Relaxed structures: Fe3NiSi4

One point defect at a time was put into Fe3NiSi4: Ni-on-Fe antisite; Ni vacancy. The perfect cell has 32 atoms. Its lattice was held, and the atoms relaxed.

Fe3NiSi4 (R3), spin-polarized, relaxed in r2SCAN:
{"group": "R3", "cell": {"a": 6.237, "c": 7.702}, "sites": [["Fe", "9b", 0.0878, 0.6856, 0.6665], ["Ni", "3a", 0, 0, 0.4785], ["Si", "3a", 0, 0, 0.7818], ["Si", "9b", 0.0391, 0.2714, 0.2294]]}

A neutral Ni-on-Fe antisite in Fe3NiSi4 (R3), 32-atom cell, spin-polarized, relaxed in r2SCAN:
32
Lattice="0 7.2023 2.5675 6.2374 -3.6012 2.5675 6.2374 3.6012 -2.5675" pbc="T T T"
Ni 3.095 1.798 -1.095
Ni 9.357 1.796 -1.11
Ni 6.231 7.212 -1.115
Si 6.268 3.604 -0.892
Fe 6.931 1.436 -0.011
Ni 4.042 4.1 -0.018
Fe 7.766 5.293 0.005
Si 2.515 0.34 0.805
Si 8.731 0.32 0.792
Si 4.691 2.003 0.813
Si 10.941 2.025 0.776
Si 8.392 3.042 0.821
Si 2.152 3.067 0.805
Si 5.659 5.768 0.807
Si 7.811 7.412 0.797
Si 5.239 8.467 0.788
Ni 6.253 3.609 1.448
Si 6.24 -0.002 1.68
Si 3.101 5.399 1.693
Si 9.371 5.396 1.7
Fe 6.945 -2.171 2.564
Fe 3.997 0.479 2.57
Fe 7.759 1.66 2.581
Fe 3.805 3.232 2.557
Fe 10.072 3.205 2.557
Fe 0.878 5.875 2.568
Fe 7.12 5.872 2.572
Fe 4.638 7.1 2.571
Fe 10.881 7.107 2.58
Si 5.635 2.155 3.358
Si 7.817 3.798 3.358
Si 5.265 4.84 3.358

A neutral Ni-on-Fe antisite in Fe3NiSi4 (R3), 32-atom cell, spin-polarized, relaxed in PBEsol:
32
Lattice="0 7.1878 2.5696 6.2248 -3.5939 2.5696 6.2248 3.5939 -2.5696" pbc="T T T"
Ni 3.088 1.796 -1.09
Ni 9.333 1.797 -1.1
Ni 6.22 7.195 -1.107
Si 6.258 3.595 -0.885
Fe 6.909 1.426 -0.011
Ni 4.035 4.092 -0.018
Fe 7.757 5.281 0.006
Si 2.515 0.336 0.802
Si 8.722 0.322 0.79
Si 4.684 1.999 0.813
Si 10.917 2.026 0.773
Si 8.372 3.036 0.817
Si 2.143 3.057 0.803
Si 5.649 5.755 0.803
Si 7.794 7.405 0.792
Si 5.228 8.45 0.79
Ni 6.236 3.606 1.454
Si 6.224 -0.004 1.694
Si 3.094 5.385 1.703
Si 9.357 5.391 1.706
Fe 3.791 3.219 2.545
Fe 6.928 -2.173 2.56
Fe 3.989 0.486 2.571
Fe 7.745 1.654 2.573
Fe 10.047 3.198 2.563
Fe 0.876 5.871 2.565
Fe 7.103 5.867 2.572
Fe 4.639 7.084 2.568
Fe 10.869 7.086 2.588
Si 5.623 2.146 3.362
Si 7.803 3.792 3.357
Si 5.246 4.827 3.359

A neutral Ni vacancy in Fe3NiSi4 (R3), 32-atom cell, spin-polarized, relaxed in r2SCAN:
{"group": "R3", "cell": {"a": 12.475, "c": 7.702}, "sites": [["Fe", "9b", 0.0079, 0.6304, 0.0001], ["Fe", "9b", 0.0086, 0.1274, 0.9984], ["Fe", "9b", 0.0358, 0.2115, 0.3288], ["Fe", "9b", 0.1773, 0.4657, 0.3376], ["Ni", "9b", 0.0003, 0.4999, 0.4794], ["Si", "3a", 0, 0, 0.7485], ["Si", "9b", 0.0472, 0.86, 0.5638], ["Si", "9b", 0.05, 0.3507, 0.5621], ["Si", "9b", 0.1357, 0.1147, 0.2382], ["Si", "9b", 0.1455, 0.699, 0.5655], ["Si", "9b", 0.1683, 0.8315, 0.1147]]}

A neutral Ni vacancy in Fe3NiSi4 (R3), 32-atom cell, spin-polarized, relaxed in PBEsol:
{"group": "R3", "cell": {"a": 12.45, "c": 7.709}, "sites": [["Fe", "9b", 0.0077, 0.6299, 0], ["Fe", "9b", 0.0091, 0.1289, 0.9988], ["Fe", "9b", 0.036, 0.2116, 0.3307], ["Fe", "9b", 0.1778, 0.4653, 0.337], ["Ni", "9b", 0.0004, 0.4996, 0.4787], ["Si", "3a", 0, 0, 0.7581], ["Si", "9b", 0.0461, 0.8612, 0.5625], ["Si", "9b", 0.0507, 0.3512, 0.5632], ["Si", "9b", 0.1351, 0.1142, 0.2355], ["Si", "9b", 0.1455, 0.6983, 0.5661], ["Si", "9b", 0.1677, 0.3354, 0.1132]]}
